Relaxed structures: Cmc21 WP2(010) on F-43m GaSb(100)

7 cells of WP2(010) on 6 of GaSb(100), with [10-1] along [001]; the film is strained by +3.6% and −2.1% in the plane and −0.2% along its normal. The learned potential PET-MAD placed the film on the substrate, for up to three pairs of terminations. DFT then relaxed up to 6 Å on each side of the interface, with the rest of the substrate held and the rest of the film rigid, and the same atoms of each slab alone.

The interface (48 Ga, 84 P, 48 Sb and 42 W atoms), relaxed in r2SCAN+rVV10:
222
Lattice="4.3202 4.3202 0 -12.9606 12.9606 0 0 0 53.76" pbc="T T F"
Ga -4.312 4.32 7.078
Ga -8.632 8.64 7.078
Ga -12.952 12.96 7.078
Sb -1.82 4.32 7.194
Sb 1.836 4.323 7.198
Sb -6.141 8.64 7.194
Sb -2.484 8.643 7.198
Sb -10.461 12.96 7.194
Sb -6.805 12.963 7.198
Ga -2.161 2.16 8.803
Ga 2.159 2.159 8.801
Ga -6.481 6.48 8.803
Ga -2.162 6.48 8.801
Ga -10.801 10.801 8.803
Ga -6.482 10.8 8.801
Sb 0 2.151 10.375
Sb -4.32 6.472 10.375
Sb -0.001 6.491 10.374
Sb -8.64 10.792 10.375
Sb -4.321 10.811 10.374
Sb -8.641 15.131 10.374
Ga 0 0 11.894
Ga -4.32 4.32 11.894
Ga 0 4.32 11.894
Ga -8.64 8.64 11.894
Ga -4.32 8.64 11.894
Ga -8.64 12.961 11.894
Sb -2.16 4.32 13.421
Sb 2.16 4.32 13.421
Sb -6.48 8.64 13.421
Sb -2.16 8.64 13.421
Sb -10.8 12.961 13.421
Sb -6.48 12.961 13.421
Ga -2.16 2.16 14.948
Ga 2.16 2.16 14.948
Ga -6.48 6.48 14.948
Ga -2.16 6.48 14.948
Ga -10.801 10.801 14.948
Ga -6.48 10.8 14.948
Sb 0 2.16 16.476
Sb -4.32 6.48 16.476
Sb 0 6.48 16.476
Sb -8.64 10.8 16.476
Sb -4.32 10.8 16.476
Sb -8.64 15.121 16.476
Ga 0 0 18.003
Ga -4.32 4.32 18.003
Ga 0 4.32 18.003
Ga -8.64 8.64 18.003
Ga -4.32 8.64 18.003
Ga -8.64 12.961 18.003
Sb -2.16 4.32 19.531
Sb 2.16 4.32 19.531
Sb -6.48 8.64 19.531
Sb -2.16 8.64 19.531
Sb -10.8 12.961 19.531
Sb -6.48 12.961 19.531
Ga -2.16 2.16 21.058
Ga 2.16 2.16 21.058
Ga -6.48 6.48 21.058
Ga -2.16 6.48 21.058
Ga -10.801 10.801 21.058
Ga -6.48 10.8 21.058
Sb 0 2.16 22.586
Sb -4.32 6.48 22.586
Sb 0 6.48 22.586
Sb -8.64 10.8 22.586
Sb -4.32 10.8 22.586
Sb -8.64 15.121 22.586
Ga 0 0 24.113
Ga -4.32 4.32 24.113
Ga 0 4.32 24.113
Ga -8.64 8.64 24.113
Ga -4.32 8.64 24.113
Ga -8.64 12.961 24.113
Sb 2.13 4.32 25.578
Sb -10.763 12.753 25.564
Sb -2.126 4.365 25.654
Sb -6.47 8.739 25.709
Sb -2.199 8.745 25.67
Sb -6.503 12.834 25.701
Ga -10.644 14.997 26.849
Ga -2.067 2.156 27.109
Ga -2.178 6.554 27.172
Ga -6.466 14.973 27.229
Ga -6.577 6.604 27.256
Ga -6.517 10.796 27.512
Sb 0.216 1.71 28.471
Sb -8.699 15.549 28.51
Sb 0.04 6.909 28.651
Sb -4.41 6.279 28.75
Ga 0.167 4.307 28.941
Sb -8.79 10.65 29.042
Sb -4.25 11.15 29.033
Ga -9.078 13.217 29.762
Ga -3.987 8.649 29.919
P -6.367 9.133 30.984
P -6.994 12.33 30.988
P 0.229 1.192 31.132
P -5.82 6.016 31.081
P -0.974 7.219 31.133
P -7.657 15.436 31.108
P -0.347 4.205 31.224
W -8.097 10.465 32.196
W -3.221 11.659 32.214
W -2.65 8.569 32.297
W -8.756 13.556 32.345
W -1.393 2.403 32.421
W 3.583 3.682 32.378
W -2.023 5.471 32.391
P -4.213 6.58 32.441
P 0.717 7.795 32.421
P -10.291 11.556 32.432
P -5.399 12.802 32.402
P -10.938 14.625 32.386
P 1.375 4.719 32.473
P -4.84 9.659 32.453
P -7.275 9.038 34.006
P -2.36 10.296 34.033
P -7.851 12.107 34.049
P -0.463 1.004 34.121
P -1.1 4.105 34.136
P -1.732 7.189 34.093
P -8.451 15.236 34.104
W 1.106 3.021 34.29
W -4.48 4.869 34.281
W 0.467 6.108 34.299
W -5.081 7.965 34.285
W -5.682 11.067 34.282
W -11.202 12.928 34.276
W -6.259 14.161 34.286
P -2.685 3.665 35.512
P 2.269 4.898 35.516
P -3.296 6.75 35.504
P -3.895 9.844 35.488
P -9.417 11.701 35.486
P -4.485 12.93 35.476
P -10.045 14.789 35.492
P 0.139 2.777 36.608
P -0.478 5.862 36.608
P -6.032 7.714 36.608
P -1.095 8.948 36.608
P -6.649 10.8 36.608
P -12.204 12.651 36.608
P -7.267 13.886 36.608
W -1.658 3.945 37.782
W 3.28 5.18 37.782
W -2.275 7.031 37.782
W -7.829 8.883 37.782
W -2.892 10.117 37.782
W -8.447 11.969 37.782
W -9.064 15.054 37.782
P 1.706 3.163 38.055
P -3.849 5.014 38.055
P 1.089 6.248 38.055
P -4.466 8.1 38.055
P -5.083 11.186 38.055
P -10.638 13.037 38.055
P -5.7 14.272 38.055
P -0.764 2.547 39.601
P -1.381 5.633 39.601
P -6.936 7.485 39.601
P -1.998 8.719 39.601
P -7.553 10.571 39.601
P -8.17 13.656 39.601
P -8.787 16.742 39.601
W 1.426 1.478 39.874
W 0.809 4.564 39.874
W -4.746 6.415 39.874
W 0.192 7.649 39.874
W -5.363 9.501 39.874
W -10.917 11.352 39.874
W -5.98 12.587 39.874
P 2.605 3.4 41.049
P -2.95 5.251 41.049
P 1.987 6.485 41.049
P -3.567 8.337 41.049
P -9.122 10.188 41.049
P -4.184 11.423 41.049
P -9.739 13.274 41.049
P 0.418 1.214 42.169
P -0.199 4.3 42.169
P -5.754 6.151 42.169
P -0.816 7.386 42.169
P -6.371 9.237 42.169
P -6.988 12.323 42.169
P -7.605 15.409 42.169
W -1.359 2.427 43.377
W 3.578 3.661 43.377
W -1.977 5.513 43.377
W -2.594 8.598 43.377
W -8.148 10.45 43.377
W -3.211 11.684 43.377
W -8.765 13.536 43.377
P 1.396 4.744 43.545
P -4.158 6.596 43.545
P 0.779 7.83 43.545
P -4.776 9.681 43.545
P -10.33 11.533 43.545
P -5.393 12.767 43.545
P -10.947 14.619 43.545
P -0.487 1.05 45.31
W 1.119 3.054 45.277
P -1.104 4.136 45.31
W -4.435 4.905 45.277
W 0.502 6.14 45.277
P -1.721 7.222 45.31
W -5.052 7.991 45.277
P -7.276 9.074 45.31
P -2.338 10.308 45.31
W -5.669 11.077 45.277
P -7.893 12.16 45.31
W -11.224 12.929 45.277
W -6.287 14.163 45.277
P -8.51 15.245 45.31
P -2.82 3.651 46.654
P 2.117 4.885 46.654
P -3.437 6.737 46.654
P -4.054 9.822 46.654
P -9.609 11.674 46.654
P -4.671 12.908 46.654
P -10.226 14.76 46.654

The strained slab of Cmc21 WP2(010) alone (84 P and 42 W atoms), relaxed in r2SCAN+rVV10:
126
Lattice="4.3202 4.3202 0 -12.9606 12.9606 0 0 0 28.8" pbc="T T F"
P 0.318 1.165 6.596
P -0.299 4.251 6.596
P -5.853 6.103 6.596
P -0.916 7.337 6.596
P -6.471 9.189 6.596
P -7.088 12.274 6.596
P -7.705 15.36 6.596
W -1.334 2.424 7.901
W 3.603 3.659 7.901
W -1.952 5.51 7.901
W -2.569 8.596 7.901
W -8.123 10.447 7.901
W -3.186 11.682 7.901
W -8.74 13.533 7.901
P 1.371 4.728 8.007
P -4.183 6.58 8.007
P 0.754 7.814 8.007
P -4.801 9.665 8.007
P -10.355 11.517 8.007
P -5.418 12.751 8.007
P -10.972 14.603 8.007
P -0.477 1.016 9.659
P -1.094 4.102 9.659
P -1.712 7.188 9.659
P -7.266 9.04 9.659
P -2.329 10.274 9.659
P -7.883 12.126 9.659
P -8.5 15.211 9.659
W 1.108 3.033 9.857
W -4.446 4.885 9.857
W 0.491 6.119 9.857
W -5.063 7.97 9.857
W -5.681 11.056 9.857
W -11.235 12.908 9.857
W -6.298 14.142 9.857
P -2.656 3.669 11.074
P 2.282 4.904 11.074
P -3.273 6.755 11.074
P -3.89 9.841 11.074
P -9.445 11.692 11.074
P -4.507 12.927 11.074
P -10.062 14.778 11.074
P 0.146 2.776 12.181
P -0.471 5.862 12.181
P -6.025 7.713 12.181
P -1.088 8.947 12.181
P -6.642 10.799 12.181
P -12.197 12.65 12.181
P -7.26 13.885 12.181
W -1.651 3.944 13.355
W 3.287 5.179 13.355
W -2.268 7.03 13.355
W -7.822 8.882 13.355
W -2.885 10.116 13.355
W -8.44 11.968 13.355
W -9.057 15.053 13.355
P 1.713 3.162 13.628
P -3.842 5.013 13.628
P 1.096 6.247 13.628
P -4.459 8.099 13.628
P -5.076 11.185 13.628
P -10.631 13.036 13.628
P -5.693 14.271 13.628
P -0.757 2.546 15.174
P -1.374 5.632 15.174
P -6.929 7.484 15.174
P -1.992 8.718 15.174
P -7.546 10.57 15.174
P -8.163 13.655 15.174
P -8.78 16.741 15.174
W 1.433 1.477 15.447
W 0.816 4.563 15.447
W -4.739 6.414 15.447
W 0.199 7.648 15.447
W -5.356 9.5 15.447
W -10.91 11.351 15.447
W -5.973 12.586 15.447
P 2.611 3.399 16.622
P -2.943 5.25 16.622
P 1.994 6.484 16.622
P -3.56 8.336 16.622
P -9.115 10.188 16.622
P -4.177 11.422 16.622
P -9.732 13.273 16.622
P 0.425 1.213 17.741
P -0.192 4.299 17.741
P -5.747 6.15 17.741
P -0.81 7.385 17.741
P -6.364 9.236 17.741
P -6.981 12.322 17.741
P -7.598 15.408 17.741
W -1.352 2.426 18.95
W 3.585 3.66 18.95
W -1.97 5.512 18.95
W -2.587 8.598 18.95
W -8.141 10.449 18.95
W -3.204 11.684 18.95
W -8.759 13.535 18.95
P 1.403 4.743 19.118
P -4.151 6.595 19.118
P 0.786 7.829 19.118
P -4.769 9.68 19.118
P -10.323 11.532 19.118
P -5.386 12.766 19.118
P -10.94 14.618 19.118
W 1.126 3.053 20.849
W -4.428 4.905 20.849
W 0.509 6.139 20.849
W -5.045 7.99 20.849
W -5.662 11.076 20.849
W -11.217 12.928 20.849
W -6.28 14.162 20.849
P -0.48 1.05 20.883
P -1.097 4.135 20.883
P -1.714 7.221 20.883
P -7.269 9.073 20.883
P -2.331 10.307 20.883
P -7.886 12.159 20.883
P -8.503 15.245 20.883
P -2.813 3.65 22.227
P 2.124 4.884 22.227
P -3.43 6.736 22.227
P -4.048 9.822 22.227
P -9.602 11.673 22.227
P -4.665 12.907 22.227
P -10.219 14.759 22.227

The interface (48 Ga, 84 P, 48 Sb and 42 W atoms), relaxed in r2SCAN+rVV10:
222
Lattice="4.3202 4.3202 0 -12.9606 12.9606 0 0 0 56" pbc="T T F"
Sb 2.071 4.321 7.503
Sb -2.249 8.641 7.503
Sb -6.569 12.961 7.503
Ga 2.164 2.728 9.488
Ga 2.168 5.904 9.491
Ga -2.156 7.048 9.488
Ga -2.153 10.225 9.491
Ga -6.476 11.368 9.488
Ga -6.473 14.545 9.491
Sb 0.003 2.159 10.911
Sb -4.317 6.479 10.911
Sb 0.005 6.491 10.908
Sb -8.637 10.799 10.911
Sb -4.316 10.811 10.908
Sb -8.636 15.131 10.908
Ga -4.298 4.324 12.463
Ga -0.023 4.326 12.452
Ga -8.618 8.645 12.463
Ga -4.343 8.646 12.452
Ga -12.939 12.965 12.463
Ga -8.663 12.966 12.452
Sb -2.16 4.32 13.992
Sb 2.16 4.32 13.992
Sb -6.48 8.64 13.992
Sb -2.16 8.64 13.992
Sb -10.8 12.961 13.992
Sb -6.48 12.961 13.992
Ga -2.16 2.16 15.519
Ga 2.16 2.16 15.519
Ga -6.48 6.48 15.519
Ga -2.16 6.48 15.519
Ga -10.801 10.801 15.519
Ga -6.48 10.8 15.519
Sb 0 2.16 17.047
Sb -4.32 6.48 17.047
Sb 0 6.48 17.047
Sb -8.64 10.8 17.047
Sb -4.32 10.8 17.047
Sb -8.64 15.121 17.047
Ga 0 0 18.574
Ga -4.32 4.32 18.574
Ga 0 4.32 18.574
Ga -8.64 8.64 18.574
Ga -4.32 8.64 18.574
Ga -8.64 12.961 18.574
Sb -2.16 4.32 20.101
Sb 2.16 4.32 20.101
Sb -6.48 8.64 20.101
Sb -2.16 8.64 20.101
Sb -10.8 12.961 20.101
Sb -6.48 12.961 20.101
Ga -2.16 2.16 21.629
Ga 2.16 2.16 21.629
Ga -6.48 6.48 21.629
Ga -2.16 6.48 21.629
Ga -10.801 10.801 21.629
Ga -6.48 10.8 21.629
Sb 0 2.16 23.156
Sb -4.32 6.48 23.156
Sb 0 6.48 23.156
Sb -8.64 10.8 23.156
Sb -4.32 10.8 23.156
Sb -8.64 15.121 23.156
Ga 0 0 24.684
Ga -4.32 4.32 24.684
Ga 0 4.32 24.684
Ga -8.64 8.64 24.684
Ga -4.32 8.64 24.684
Ga -8.64 12.961 24.684
Sb -2.16 4.32 26.211
Sb 2.16 4.32 26.211
Sb -6.48 8.64 26.211
Sb -2.16 8.64 26.211
Sb -10.8 12.961 26.211
Sb -6.48 12.961 26.211
Ga -6.431 6.502 27.715
Ga -2.115 6.504 27.75
Ga -6.482 10.797 27.691
Ga -6.536 15.11 27.678
Ga 2.103 2.119 27.768
Ga -2.027 2.152 27.866
Sb -8.708 10.681 29.167
Sb -4.33 10.9 29.169
Sb -4.301 6.611 29.269
Sb -8.642 15.113 29.288
Sb -0.008 6.688 29.421
Sb 0.115 2.008 29.534
Ga 1.505 4.171 30.565
Ga -5.311 12.897 30.581
Ga -4.677 8.839 30.659
Sb -9.997 12.683 30.73
Ga -3.813 4.615 30.939
Ga -8.772 17.004 31.268
Sb -1.212 4.975 31.424
Ga -7.579 13.501 31.482
Sb -7.101 8.809 31.732
P -4.381 6.143 32.936
P 0.568 7.49 32.945
P -10.468 11.185 32.887
P -11.118 14.346 32.86
P 1.214 4.351 32.984
P -4.743 9.227 33.011
P -5.556 12.343 32.992
W -0.512 5.633 34.136
W -6.622 10.471 34.126
W -12.193 12.465 34.077
W -7.278 13.655 34.143
W 0.127 2.538 34.197
W -6.03 7.495 34.185
P -9.471 14.757 34.248
P -2.085 3.612 34.32
P 2.89 4.876 34.285
P -2.71 6.699 34.281
W -1.07 8.701 34.28
P -8.826 11.635 34.266
P -8.239 8.522 34.351
P -3.212 9.806 34.385
P 1.039 1.149 35.914
P 0.411 4.205 35.928
P -5.766 9.166 35.944
P -6.379 12.242 35.905
P -6.994 15.373 35.893
P -5.122 6.083 35.983
P -0.198 7.295 35.976
W 2.63 3.163 36.128
W -9.121 9.952 36.142
W -9.721 13.036 36.127
W -2.934 5.001 36.158
W 1.98 6.229 36.153
W -3.564 8.082 36.168
W -4.182 11.164 36.173
P -0.519 0.704 37.348
P -7.937 11.817 37.342
P -8.539 14.908 37.335
P -1.148 3.781 37.361
P -1.773 6.869 37.374
P -7.332 8.732 37.367
P -2.381 9.961 37.381
P 1.645 2.893 38.47
P -3.91 4.745 38.47
P 1.028 5.979 38.47
P -4.527 7.831 38.47
P -5.144 10.917 38.47
P -10.699 12.768 38.47
P -5.761 14.002 38.47
W 0.465 0.976 39.643
W -0.152 4.062 39.643
W -5.707 5.914 39.643
W -0.769 7.148 39.643
W -6.324 8.999 39.643
W -6.941 12.085 39.643
W -7.558 15.171 39.643
P -1.726 2.045 39.917
P 3.211 3.279 39.917
P -2.343 5.131 39.917
P -2.961 8.217 39.917
P -8.515 10.068 39.917
P -3.578 11.303 39.917
P -9.132 13.154 39.917
P 0.741 2.664 41.463
P 0.124 5.75 41.463
P -5.43 7.601 41.463
P -0.493 8.836 41.463
P -6.048 10.687 41.463
P -11.602 12.539 41.463
P -6.665 13.773 41.463
W -2.623 3.446 41.735
W 2.314 4.68 41.735
W -3.24 6.532 41.735
W -3.857 9.618 41.735
W -9.412 11.469 41.735
W -4.474 12.704 41.735
W -10.029 14.555 41.735
P -0.827 2.282 42.91
P -1.445 5.368 42.91
P -6.999 7.219 42.91
P -2.062 8.454 42.91
P -7.616 10.305 42.91
P -8.233 13.391 42.91
P -8.851 16.477 42.91
P 1.306 4.416 44.03
P -4.248 6.268 44.03
P 0.689 7.502 44.03
P -4.866 9.354 44.03
P -10.42 11.205 44.03
P -5.483 12.44 44.03
P -11.037 14.291 44.03
W 0.146 2.544 45.239
W -0.471 5.63 45.239
W -6.026 7.481 45.239
W -1.088 8.715 45.239
W -6.643 10.567 45.239
W -12.197 12.418 45.239
W -7.26 13.653 45.239
P -2.036 3.626 45.407
P 2.901 4.861 45.407
P -2.653 6.712 45.407
P -8.208 8.564 45.407
P -3.27 9.798 45.407
P -8.825 11.65 45.407
P -9.442 14.736 45.407
W 2.625 3.171 47.138
W -2.93 5.022 47.138
W 2.008 6.257 47.138
W -3.547 8.108 47.138
W -9.101 9.96 47.138
W -4.164 11.194 47.138
W -9.719 13.046 47.138
P 1.019 1.167 47.171
P 0.402 4.253 47.171
P -5.153 6.105 47.171
P -0.216 7.339 47.171
P -5.77 9.19 47.171
P -6.387 12.276 47.171
P -7.004 15.362 47.171
P -1.315 3.768 48.515
P 3.623 5.002 48.515
P -1.932 6.853 48.515
P -7.486 8.705 48.515
P -2.549 9.939 48.515
P -8.104 11.791 48.515
P -8.721 14.877 48.515
